Relaxed structures from a DFT study of an O vacancy near the interface of orthorhombic Hf0.5Zr0.5O2(100) on amorphous SiO2

They can include metastable forms and reference structures, such as a clean host or a free molecule. Learned potentials proposed many of the starting structures, and made any amorphous part.

A periodic cell (Hf50O347Si74Zr50, charge -2), relaxed in HSE06:
521
Lattice="11.3553 11.343 0 -11.2586 11.343 0 0 0 25.8547" pbc="T T T"
O -1.614 7.972 0.027
O -1.564 19.317 0.027
O -0.098 10.238 0.055
O -0.053 21.581 0.053
O 2.888 5.99 0.168
O -6.346 7.639 0.249
O 4.961 7.633 0.244
O -4.515 12.402 0.185
O 6.793 12.395 0.186
O 2.941 17.334 0.155
O 0.357 6.778 0.323
O -4.034 8.844 0.263
O 7.274 8.843 0.258
O -1.943 13.224 0.284
O 9.363 13.219 0.286
O 0.411 18.125 0.316
O -8.853 10.916 0.384
O 2.454 10.916 0.389
O -6.354 15.479 0.407
O 4.957 15.475 0.41
Zr -2.193 4.116 0.972
Hf 1.098 4.972 0.988
Zr -8.855 13.169 0.973
Zr 2.458 13.167 0.979
Zr -2.139 15.466 0.969
Hf 1.153 16.321 0.986
Hf -7.746 9.295 1.088
Hf 3.563 9.295 1.091
Zr -0.012 8.583 1.22
Zr 0.035 19.926 1.221
Zr 4.649 5.832 1.322
Zr -4.475 10.685 1.3
Zr 6.832 10.68 1.306
Zr 4.695 17.174 1.32
Hf -3.083 7.39 1.414
Hf -0.8 11.941 1.449
Hf -5.352 14.125 1.375
Hf 5.959 14.122 1.378
Hf -3.032 18.733 1.413
Hf 10.507 11.937 1.451
O -2.519 10.747 1.753
O 8.785 10.749 1.767
O -7.024 12.959 1.788
O 4.29 12.958 1.799
O -0.344 15.046 1.849
O -0.399 3.698 1.853
O -4.716 6.201 1.879
O 1.862 8.453 1.894
O -4.664 17.539 1.875
O 1.909 19.796 1.889
O 2.008 3.397 2.449
O -5.999 10.08 2.409
O 5.311 10.088 2.425
O -3.577 14.664 2.437
O 7.732 14.662 2.437
O 0.925 1.084 2.459
O 0.976 12.427 2.463
O 2.06 14.736 2.454
O -2.423 5.605 2.594
O -1.408 7.925 2.571
O -2.371 16.948 2.587
O 3.225 16.92 2.648
O -1.362 19.271 2.571
O 3.182 5.582 2.658
O -7.162 7.908 2.676
O 4.157 7.912 2.67
O -0.284 10.227 2.695
O -0.235 21.567 2.689
O -4.797 12.361 2.752
O 6.526 12.354 2.758
O 0.695 6.146 2.933
O 0.744 17.496 2.924
O -3.827 8.698 2.956
O 7.476 8.701 2.955
O -8.301 10.742 3.027
O 3.014 10.744 3.04
O -5.977 15.403 2.996
O 5.333 15.401 2.997
O -1.521 1.619 3.111
O -1.473 12.968 3.103
Zr 0.245 2.835 3.638
Zr 2.428 7.329 3.636
Zr -6.678 11.847 3.63
Zr 4.651 11.852 3.647
Zr 0.299 14.187 3.637
Zr 2.456 18.672 3.642
Zr -4.249 5.112 3.668
Zr -2.045 9.693 3.736
Zr 9.262 9.695 3.743
Zr -4.199 16.462 3.666
Hf 3.419 4.077 4.029
Hf -1.005 6.291 4.031
Hf -5.66 8.586 3.976
Hf 5.654 8.6 3.993
Hf -10.062 10.872 3.997
Hf 1.253 10.884 3.993
Hf -3.317 13.152 4.031
Hf 3.471 15.422 4.03
Hf -0.954 17.642 4.037
Hf 7.996 13.146 4.051
O -0.964 4.237 4.523
O -5.465 6.535 4.475
O 5.839 6.544 4.47
O 1.252 8.798 4.501
O -3.211 11.101 4.527
O -7.753 13.335 4.461
O 3.566 13.336 4.479
O -0.915 15.58 4.519
O 1.302 20.147 4.509
O 8.104 11.101 4.585
O 0.513 1.27 5.029
O -6.247 10.339 5.026
O 0.553 12.625 5.03
O 2.75 5.814 5.12
O -1.738 8.091 5.057
O 5.061 10.347 5.054
O -3.969 14.9 5.056
O 7.347 14.897 5.054
O 2.804 17.159 5.111
O -1.686 19.434 5.053
O 1.674 3.548 5.234
O -2.831 5.819 5.229
O 1.737 14.889 5.238
O -2.778 17.157 5.213
O -0.584 21.727 5.249
O -7.347 8.071 5.272
O 3.943 8.077 5.256
O -0.594 10.377 5.27
O -5.067 12.632 5.345
O 6.231 12.633 5.335
O 0.188 6.535 5.711
O -4.334 8.826 5.662
O 6.978 8.84 5.68
O -8.828 11.093 5.711
O 2.468 11.099 5.716
O -2.089 13.367 5.745
O -6.581 15.603 5.705
O 4.732 15.615 5.707
O 0.245 17.861 5.7
O 9.218 13.357 5.771
Zr -2.207 4.071 6.318
Zr 4.574 6.348 6.294
Zr 0.069 8.632 6.275
Zr -4.462 10.884 6.297
Zr 6.862 10.906 6.343
Zr -8.971 13.14 6.29
Zr 2.379 13.144 6.315
Zr -2.16 15.421 6.309
Zr 4.62 17.679 6.299
Zr 0.086 19.997 6.316
Hf -3.189 7.428 6.6
Hf -7.683 9.665 6.622
Hf 3.624 9.681 6.619
Hf -0.895 11.982 6.615
Hf -3.127 18.763 6.605
Hf 1.357 5.138 6.668
Hf 10.393 11.93 6.669
Hf -5.414 14.225 6.669
Hf 5.898 14.218 6.683
Hf 1.406 16.482 6.659
O -4.882 6.26 7.116
O 1.914 8.55 7.118
O -4.837 17.518 7.074
O 1.982 19.855 7.115
O -0.372 4 7.179
O -2.637 10.851 7.172
O -7.141 13.099 7.185
O 4.177 13.095 7.23
O -0.318 15.324 7.158
O 8.646 10.855 7.329
O 0.795 1.192 7.593
O -1.416 7.969 7.638
O -5.924 10.237 7.644
O 0.873 12.484 7.594
O -1.363 19.251 7.618
O 3.143 5.67 7.684
O 5.355 10.243 7.668
O -3.643 14.764 7.712
O 7.663 14.82 7.704
O 3.189 17.009 7.679
O -0.109 21.568 7.718
O -2.532 5.711 7.85
O 4.277 7.988 7.85
O -0.279 10.229 7.817
O -2.491 17.008 7.836
O 1.981 3.412 7.938
O -7.038 7.983 7.882
O 6.566 12.574 7.925
O 2.029 14.746 7.944
O -4.761 12.502 7.984
O 0.755 6.28 8.333
O 7.438 8.41 8.303
O -3.792 8.594 8.314
O 0.809 17.606 8.341
O -1.552 1.772 8.445
O -8.273 10.834 8.362
O 3.057 10.803 8.376
O -1.495 13.113 8.408
O -6.023 15.308 8.417
O 5.29 15.343 8.415
Zr -4.358 5.218 8.914
Zr 2.51 7.44 8.875
Zr -2.082 9.75 8.886
Zr 0.22 14.243 8.948
Zr -4.33 16.589 8.904
Zr 2.538 18.77 8.876
Zr 0.171 2.891 8.959
Zr 4.887 11.903 9.032
Zr -6.544 11.977 8.952
Hf -10.148 10.818 9.124
Hf 1.217 10.848 9.144
Hf -1.09 6.44 9.188
Zr 8.746 9.832 9.192
Hf -1.059 17.807 9.154
Hf 3.419 4.033 9.348
Hf -5.603 8.709 9.29
Hf 5.689 8.797 9.295
Hf -3.34 13.278 9.342
Hf 7.973 13.223 9.388
Hf 3.48 15.352 9.359
O 1.206 8.782 9.625
O -5.59 6.624 9.691
O 5.716 6.638 9.676
O 1.271 20.128 9.65
O -0.975 4.387 9.838
O -0.934 15.71 9.82
O -3.016 11.289 9.958
O -7.723 13.317 9.988
O 3.597 13.3 10
O 0.638 1.222 10.095
O 0.659 12.59 10.101
O 2.731 5.82 10.241
O -1.703 8.174 10.226
O -6.136 10.477 10.233
O 2.794 17.169 10.248
O -1.647 19.5 10.245
O -0.622 21.745 10.338
O -2.886 5.99 10.404
O -0.599 10.394 10.353
O -3.957 15.063 10.403
O 7.351 15.059 10.417
O -2.834 17.321 10.383
O 3.87 8.167 10.496
O 4.876 10.422 10.507
O 1.604 3.547 10.625
O -7.411 8.208 10.558
O -5.063 12.81 10.637
O 6.218 12.837 10.615
O 1.66 14.897 10.633
O 7.228 9.056 10.835
O -4.279 8.975 10.94
O 0.034 6.591 11.007
O -6.59 15.658 11.043
O 0.07 17.921 10.988
O -2.145 2.253 11.148
O -9.043 10.851 11.136
O 2.18 10.874 11.112
O -2.099 13.573 11.126
O 4.713 15.663 11.054
Zr 4.47 6.416 11.413
Zr 0.182 8.699 11.443
Zr 4.515 17.756 11.441
Zr 0.152 20.051 11.41
Zr -2.261 4.295 11.49
Zr -9.094 12.888 11.505
Zr 2.233 12.904 11.5
Zr -2.206 15.632 11.465
Zr 6.756 11.016 11.59
Zr -4.569 10.981 11.677
Hf -1.261 11.778 11.652
Hf 10.004 11.78 11.669
Hf 1.241 5.284 11.84
Hf -3.053 7.585 11.828
Hf 1.277 16.635 11.835
Hf -2.975 18.902 11.819
O 6.413 6.424 12.113
Hf -5.35 14.406 12.102
Hf 5.959 14.422 12.125
O -4.911 6.403 12.156
O 1.873 8.31 12.249
Hf 3.447 9.592 12.201
Hf -7.98 9.499 12.307
O 1.838 19.609 12.296
O -0.438 4.027 12.525
O -0.393 15.356 12.51
O 0.296 1.519 12.601
O -2.853 11.158 12.577
O 8.445 11.174 12.602
O 0.314 12.852 12.605
O 3.018 5.843 12.808
O 3.046 17.192 12.824
O -1.394 8.216 12.873
O -0.344 10.374 12.94
O 3.537 12.336 12.937
O -1.341 19.526 12.894
O -0.289 21.681 12.931
O -2.514 5.842 12.994
O -7.8 12.392 12.974
O -2.461 17.161 12.977
O 4.64 7.779 13.114
O -6.164 10.426 13.068
O 5.205 10.4 13.14
O -5.181 12.634 13.143
O 6.125 12.658 13.12
O -6.682 7.76 13.183
O -3.814 15.186 13.225
O 7.51 15.192 13.244
O 1.898 3.334 13.271
O 1.94 14.637 13.281
Si 0.295 2.901 13.404
Si 0.329 14.237 13.406
Si 6.127 7.293 13.516
O -4.008 8.325 13.519
O 7.305 8.341 13.464
Si -5.187 7.274 13.56
O -6.713 14.804 13.578
O 4.578 14.805 13.584
O 0.818 5.91 13.754
Si -6.484 11.879 13.771
Si 4.859 11.859 13.772
O 0.841 17.214 13.764
Si -0.952 9.31 14.006
Si -0.917 20.642 14.011
Si -3.481 5.197 14.143
O 2.744 9.924 14.101
Si -3.446 16.534 14.122
O -8.596 9.883 14.19
Si 2.297 6.179 14.29
Si 2.313 17.498 14.31
Si 3.171 3.563 14.371
Si 3.207 14.888 14.383
O -4.799 6.071 14.619
O -4.755 17.431 14.578
O 0.34 8.774 14.796
O -0.25 2.7 14.864
O -0.228 14.043 14.866
O 0.346 20.112 14.851
O 2.571 7.502 15.146
Si 1.925 8.996 15.102
O -2.075 9.61 15.136
O 9.2 9.61 15.123
O 2.905 4.945 15.158
O 2.931 16.267 15.169
O 2.563 18.808 15.199
Si 1.921 20.301 15.188
O -6.521 12.038 15.403
O 4.821 12.056 15.402
O -2.609 5.016 15.494
O 2.92 13.738 15.492
O -8.399 13.753 15.474
O -2.583 16.36 15.478
O -10.9 11.653 15.988
O 0.409 11.666 15.989
Si -0.233 1.789 16.19
Si -0.206 13.133 16.194
Si -7.17 13.2 16.354
Si 4.166 13.202 16.361
O -1.759 7.366 16.47
O -6.201 14.506 16.537
O -1.752 18.715 16.463
Si -2.046 8.957 16.629
O 1.844 9.6 16.634
O -1.757 12.937 16.608
O 9.57 12.955 16.598
O 5.126 14.515 16.551
Si -2.05 20.306 16.618
Si -1.888 5.781 16.732
Si -1.87 17.129 16.721
O 1.833 20.916 16.712
O -0.496 5.02 17.062
Si 0.601 10.504 17.125
O -0.478 16.372 17.061
Si 0.587 21.85 17.15
O 0.556 2.647 17.311
O 0.575 13.996 17.316
O -3.773 14.427 17.336
O -3.464 9.163 17.445
O 7.785 9.163 17.427
O -0.796 9.685 17.383
O 7.556 14.415 17.365
O -0.818 21.044 17.391
Si -5.235 14.93 17.755
Si 6.095 14.933 17.77
O -7.603 12.766 17.865
O 3.737 12.763 17.872
Si -2.568 13.524 17.867
Si 8.772 13.517 17.876
Si -0.207 3.82 18.122
O -2.665 5.578 18.12
Si -0.191 15.171 18.122
O -2.654 16.923 18.104
O -5.186 16.505 18.156
O 6.155 16.51 18.165
O -10.487 11.349 18.511
O 0.928 11.304 18.502
O -1.548 3.101 18.719
O -3.187 12.302 18.707
O 8.194 12.271 18.705
O -1.536 14.453 18.71
Si -4.188 8.923 18.904
Si 7.07 8.923 18.89
Si -3.958 5.816 19.017
O -5.718 14.097 19.05
Si -3.943 17.161 19.003
O 5.609 14.104 19.067
O -5.803 9.062 19.192
O 5.457 9.062 19.19
O 0.678 4.336 19.342
O -3.964 7.388 19.308
O 7.298 7.388 19.291
Si -7.028 13.199 19.334
Si 4.302 13.199 19.343
O 0.696 15.681 19.343
O 1.286 6.898 19.704
O 1.357 18.229 19.693
O -3.481 9.965 19.919
O 7.78 9.958 19.908
Si 0.344 10.943 19.965
O -1.207 11.268 20.044
Si -2.784 11.415 19.99
Si 8.513 11.387 20.011
O 0.662 20.704 20.036
Si 0.374 22.273 19.99
O 0.554 9.365 20.083
O -6.585 11.876 20.121
O 4.75 11.881 20.135
O 10.076 11.175 20.176
O -3.843 5.067 20.436
Si 1.174 5.434 20.385
O -8.185 8.696 20.419
O 3.084 8.72 20.431
O -7.974 14.006 20.391
O 3.349 14.002 20.396
O -3.811 16.415 20.422
Si 1.213 16.772 20.381
Si 1.548 8.231 20.588
Si -6.581 8.792 20.613
Si 4.691 8.794 20.618
Si 1.63 19.563 20.57
O 2.643 5.095 20.926
O 2.675 16.418 20.932
O -10.248 11.75 21.153
O 1.041 11.761 21.154
O -6.179 15.676 21.249
O 5.124 15.701 21.248
O -3.221 12.215 21.298
O 8.034 12.217 21.284
Si 3.561 3.894 21.446
O -6.069 7.454 21.369
O 5.2 7.452 21.368
Si 3.613 15.234 21.45
O 0.2 5.518 21.679
O 5.063 9.945 21.698
O -6.224 9.95 21.69
Si -6.571 11.515 21.704
Si 4.731 11.512 21.715
Si -4.673 15.957 21.705
Si 6.634 15.957 21.712
O 0.237 16.877 21.671
O 1.058 7.94 22.105
O 1.118 19.292 22.085
O -4.006 14.601 22.251
O 7.278 14.594 22.262
O -7.985 11.762 22.384
O 3.309 11.765 22.374
Si -4 13.006 22.434
Si 7.287 13 22.444
O -5.499 12.416 22.504
O 5.792 12.404 22.542
Si -9.56 11.976 22.584
Si 1.737 11.982 22.581
O -4.786 5.768 22.847
Si 0.462 6.618 22.85
O -4.748 17.115 22.836
Si 0.515 17.976 22.839
Si -5.817 7.021 22.913
Si 5.475 7.02 22.91
O 3.336 3.653 23.035
O 3.398 14.989 23.04
O 1.381 2.107 23.168
O 1.429 13.457 23.171
O 4.105 6.667 23.667
O -0.895 6.753 23.704
O -10.064 10.899 23.692
O 1.24 10.905 23.693
O 4.161 18.017 23.659
O -0.839 18.113 23.7
O -5.121 8.217 23.771
O 6.175 8.218 23.766
O -3.185 12.743 23.805
O 8.124 12.737 23.804
O 1.69 17.574 23.849
O 1.636 6.222 23.863
Si 2.484 2.835 24.154
Si 2.537 14.176 24.158
Si 2.847 6.938 24.688
Si 2.9 18.286 24.678
O -7.967 13.068 24.98
O 3.341 13.063 24.984
O 2.692 8.465 25.178
O 2.745 19.812 25.171
Si -1.105 6.434 25.298
Si -5.419 8.671 25.278
Si 5.887 8.669 25.276
Si -10.162 11.08 25.281
Si 1.147 11.082 25.284
Si -3.329 13.245 25.31
Si 7.978 13.237 25.309
Si -1.052 17.782 25.293
O 1.857 3.569 25.509
O 1.913 14.912 25.513
O -0.617 4.796 25.557
O -0.565 16.143 25.552
O -6.087 10.096 25.654
O 5.216 10.091 25.662
O -3.812 14.745 25.662
O 7.494 14.738 25.66
O 0.587 1.201 25.792
O -2.657 5.888 25.839
O 0.638 12.546 25.797
O -2.604 17.235 25.832
